Relaxed crystal structures

AlRh(BO3)2 (R-3), relaxed in r2SCAN:
{"group": "R-3", "cell": {"a": 4.565, "c": 14.067}, "sites": [["Rh", "3a", 0, 0, 0], ["Al", "3b", 0, 0, 0.5], ["B", "6c", 0, 0, 0.2475], ["O", "18f", 0.292, 0.9823, 0.2467]]}

CoRh(BO3)2 (R-3), relaxed in r2SCAN:
{"group": "R-3", "cell": {"a": 4.548, "c": 14.045}, "sites": [["Rh", "3a", 0, 0, 0], ["Co", "3b", 0, 0, 0.5], ["B", "6c", 0, 0, 0.2458], ["O", "18f", 0.2946, 0.986, 0.2469]]}

KRhO2 (R-3m), relaxed in r2SCAN:
{"group": "R-3m", "cell": {"a": 3.194, "c": 17.072}, "sites": [["K", "3a", 0, 0, 0], ["Rh", "3b", 0, 0, 0.5], ["O", "6c", 0, 0, 0.2233]]}

RhBO3 (P6322), relaxed in r2SCAN:
{"group": "P6_322", "cell": {"a": 4.578, "c": 5.042}, "sites": [["Rh", "2c", "1/3", "2/3", 0.25], ["B", "2a", 0, 0, 0], ["O", "6g", 0.3007, 0, 0]]}

RhBO3 (P63/m), relaxed in r2SCAN:
{"group": "P6_3/m", "cell": {"a": 4.624, "c": 5.543}, "sites": [["Rh", "2b", 0, 0, 0], ["B", "2c", "1/3", "2/3", 0.25], ["O", "6h", 0.2965, 0.3515, 0.25]]}
